Relaxed structures: Fm-3m Au(100) on Pnma Mg2SiO4(100)

10 cells of Au(100) on 3 of Mg2SiO4(100), with [011] along [010]; the film is strained by +2.2% and −2.2% in the plane and −0.2% along its normal. The learned potential PET-MAD placed the film on the substrate, for up to three pairs of terminations. DFT then relaxed up to 6 Å on each side of the interface, with the rest of the substrate held and the rest of the film rigid, and the same atoms of each slab alone.

The interface (Au60Mg48O96Si24), relaxed in r2SCAN+rVV10:
228
Lattice="0 5.9408 0 -14.2181 0 0 0 0 44.8" pbc="T T F"
Mg -12.041 4.458 6.617
Mg -7.301 4.458 6.617
Mg -2.562 4.458 6.617
O -12.895 0.153 6.831
O -8.155 0.153 6.831
O -3.416 0.153 6.831
O -12.892 2.82 6.833
O -8.153 2.82 6.833
O -3.414 2.82 6.833
Si -12.243 1.486 7.505
Si -7.503 1.486 7.505
Si -2.764 1.486 7.505
O -10.654 1.486 7.663
O -5.915 1.486 7.663
O -1.175 1.486 7.663
O -10.751 4.456 8.009
O -6.012 4.456 8.009
O -1.272 4.456 8.009
Mg -9.515 0.046 8.494
Mg -4.775 0.046 8.494
Mg -0.036 0.046 8.494
Mg -9.514 2.926 8.493
Mg -4.774 2.926 8.493
Mg -0.035 2.926 8.493
O -12.95 1.485 9.024
O -8.211 1.485 9.024
O -3.471 1.485 9.024
O -13.103 4.456 9.409
O -8.364 4.456 9.409
O -3.624 4.456 9.409
Si -11.495 4.456 9.514
Si -6.756 4.456 9.514
Si -2.016 4.456 9.514
O -10.788 3.16 10.198
O -6.049 3.16 10.198
O -1.31 3.16 10.198
O -10.787 5.751 10.201
O -6.048 5.751 10.201
O -1.308 5.751 10.201
Mg -11.829 1.485 10.744
Mg -7.089 1.485 10.744
Mg -2.35 1.485 10.744
Mg -14.169 4.456 11.313
Mg -9.43 4.456 11.313
Mg -4.69 4.456 11.313
O -13.155 0.187 11.92
O -8.416 0.187 11.92
O -3.677 0.187 11.92
O -13.155 2.784 11.92
O -8.416 2.784 11.92
O -3.677 2.784 11.92
Si -13.871 1.485 12.623
O -10.747 1.485 12.648
Si -9.132 1.485 12.623
O -6.008 1.485 12.648
Si -4.392 1.485 12.623
O -1.268 1.485 12.648
O -10.532 4.456 13.025
O -5.793 4.456 13.025
O -1.053 4.456 13.025
Mg -11.848 0 13.574
Mg -7.109 0 13.574
Mg -2.37 0 13.574
Mg -11.848 2.97 13.574
Mg -7.109 2.97 13.574
Mg -2.37 2.97 13.574
O -13.165 1.485 14.123
O -8.425 1.485 14.123
O -3.686 1.485 14.123
O -12.95 4.456 14.5
Si -9.826 4.456 14.525
O -8.21 4.456 14.5
Si -5.087 4.456 14.525
O -3.471 4.456 14.5
Si -0.347 4.456 14.525
O -10.541 3.157 15.228
O -5.802 3.157 15.228
O -1.063 3.157 15.228
O -10.541 5.754 15.228
O -5.802 5.754 15.228
O -1.063 5.754 15.228
Mg -9.519 1.485 15.836
Mg -4.78 1.485 15.836
Mg -0.041 1.485 15.836
Mg -11.889 4.456 16.37
Mg -7.15 4.456 16.37
Mg -2.41 4.456 16.37
O -12.911 0.187 16.978
O -8.172 0.187 16.978
O -3.432 0.187 16.978
O -12.911 2.784 16.978
O -8.172 2.784 16.978
O -3.432 2.784 16.978
Si -12.196 1.485 17.681
O -10.58 1.485 17.706
Si -7.456 1.485 17.681
O -5.841 1.485 17.706
Si -2.717 1.485 17.681
O -1.101 1.485 17.706
O -10.795 4.456 18.083
O -6.056 4.456 18.083
O -1.316 4.456 18.083
Mg -9.479 0 18.632
Mg -4.739 0 18.632
Mg 0 0 18.632
Mg -9.479 2.97 18.632
Mg -4.739 2.97 18.632
Mg 0 2.97 18.632
O -12.902 1.485 19.181
O -8.162 1.485 19.181
O -3.423 1.485 19.181
O -13.117 4.456 19.558
Si -11.501 4.456 19.583
O -8.377 4.456 19.558
Si -6.762 4.456 19.583
O -3.638 4.456 19.558
Si -2.022 4.456 19.583
O -10.786 3.157 20.286
O -6.046 3.157 20.286
O -1.307 3.157 20.286
O -10.786 5.754 20.286
O -6.046 5.754 20.286
O -1.307 5.754 20.286
Mg -11.803 1.485 20.886
Mg -7.059 1.485 20.895
Mg -2.328 1.485 20.905
Mg -9.446 4.455 21.448
Mg -14.202 4.455 21.457
Mg -4.714 4.455 21.467
O -13.168 0.187 22.008
O -8.409 0.187 22.013
O -3.678 0.186 22.045
O -13.168 2.782 22.009
O -8.409 2.782 22.013
O -3.678 2.783 22.045
Si -13.868 1.484 22.705
Si -9.121 1.484 22.697
Si -4.387 1.485 22.733
O -10.732 1.484 22.761
O -5.997 1.484 22.799
O -1.259 1.484 22.806
O -10.564 4.455 23.159
O -5.823 4.455 23.213
O -1.101 4.455 23.21
Mg -11.864 3.005 23.683
Mg -7.143 3.003 23.721
Mg -11.864 5.905 23.683
Mg -7.143 5.907 23.721
Mg -2.396 3 23.754
Mg -2.396 5.909 23.754
O -13.097 1.484 24.188
O -8.392 1.484 24.203
O -3.654 1.484 24.239
O -12.981 4.455 24.536
O -8.27 4.455 24.556
O -3.529 4.455 24.615
Si -9.863 4.455 24.676
Si -5.124 4.454 24.724
Si -0.347 4.455 24.695
O -10.528 3.113 25.331
O -10.528 5.796 25.331
O -5.792 3.105 25.384
O -0.979 3.102 25.377
O -5.792 5.804 25.384
O -0.98 5.806 25.378
Mg -14.2 1.484 25.734
Mg -9.611 1.484 25.683
Mg -4.817 1.484 25.774
Au -12.2 0.012 27.829
Au -12.2 2.949 27.829
Au -6.515 2.98 27.82
Au -6.515 5.924 27.82
Au -0.835 2.997 27.914
Au -0.834 5.907 27.913
Au -3.645 0.008 27.951
Au -9.327 2.984 27.99
Au -3.645 2.953 27.952
Au -9.327 5.919 27.989
Au -13.603 1.481 29.879
Au -10.776 1.48 29.929
Au -7.876 1.481 29.902
Au -5.088 1.481 29.916
Au -13.591 4.452 29.897
Au -10.787 4.451 29.927
Au -7.877 4.452 29.932
Au -5.08 4.451 29.915
Au -2.206 1.481 29.951
Au -2.225 4.452 29.961
Au -12.178 0 31.955
Au -3.647 0 31.963
Au -12.178 2.962 31.955
Au -9.329 2.963 31.95
Au -6.486 2.963 31.967
Au -3.647 2.962 31.963
Au -0.787 2.965 31.965
Au -9.329 5.939 31.951
Au -6.486 5.939 31.967
Au -0.787 5.937 31.965
Au -13.594 1.48 34.002
Au -10.75 1.48 34.002
Au -7.907 1.48 34.002
Au -5.063 1.48 34.002
Au -2.22 1.48 34.002
Au -13.594 4.45 34.002
Au -10.75 4.45 34.002
Au -7.907 4.45 34.002
Au -5.063 4.45 34.002
Au -2.22 4.45 34.002
Au -12.175 2.958 36.067
Au -9.331 2.958 36.067
Au -6.488 2.958 36.067
Au -3.644 2.958 36.067
Au -0.8 2.958 36.067
Au -12.175 5.928 36.067
Au -9.331 5.928 36.067
Au -6.488 5.928 36.067
Au -3.644 5.928 36.067
Au -0.8 5.928 36.067
Au -13.595 1.474 38.105
Au -10.751 1.474 38.105
Au -7.907 1.474 38.105
Au -5.064 1.474 38.105
Au -2.22 1.474 38.105
Au -13.595 4.445 38.105
Au -10.751 4.445 38.105
Au -7.907 4.445 38.105
Au -5.064 4.445 38.105
Au -2.22 4.445 38.105

The strained slab of Fm-3m Au(100) alone (Au60), relaxed in r2SCAN+rVV10:
60
Lattice="0 5.9408 0 -14.2181 0 0 0 0 24" pbc="T T F"
Au -12.172 2.964 6.926
Au -9.329 2.965 6.926
Au -6.485 2.964 6.926
Au -3.642 2.96 6.926
Au -0.798 2.962 6.926
Au -12.172 5.934 6.926
Au -9.329 5.935 6.926
Au -6.485 5.937 6.926
Au -3.642 5.933 6.926
Au -0.798 5.935 6.926
Au -13.596 1.478 8.943
Au -10.753 1.478 8.942
Au -7.909 1.479 8.943
Au -5.066 1.478 8.943
Au -2.222 1.477 8.943
Au -13.597 4.449 8.941
Au -10.753 4.449 8.942
Au -7.909 4.449 8.942
Au -5.065 4.448 8.941
Au -2.222 4.447 8.94
Au -12.176 2.964 10.98
Au -9.333 2.964 10.98
Au -6.489 2.964 10.98
Au -3.645 2.963 10.98
Au -0.802 2.964 10.98
Au -12.176 5.934 10.98
Au -9.332 5.934 10.98
Au -6.488 5.934 10.98
Au -3.645 5.933 10.98
Au -0.801 5.933 10.98
Au -13.599 1.478 13.027
Au -10.755 1.478 13.027
Au -7.911 1.478 13.027
Au -5.068 1.478 13.027
Au -2.224 1.478 13.027
Au -13.599 4.448 13.027
Au -10.755 4.448 13.027
Au -7.911 4.448 13.027
Au -5.068 4.448 13.027
Au -2.224 4.448 13.027
Au -12.18 2.956 15.092
Au -9.336 2.956 15.092
Au -6.492 2.956 15.092
Au -3.649 2.956 15.092
Au -0.805 2.956 15.092
Au -12.18 5.927 15.092
Au -9.336 5.927 15.092
Au -6.492 5.927 15.092
Au -3.649 5.927 15.092
Au -0.805 5.927 15.092
Au -13.599 1.473 17.131
Au -10.756 1.473 17.131
Au -7.912 1.473 17.131
Au -5.068 1.473 17.131
Au -2.225 1.473 17.131
Au -13.599 4.443 17.131
Au -10.756 4.443 17.131
Au -7.912 4.443 17.131
Au -5.068 4.443 17.131
Au -2.225 4.443 17.131
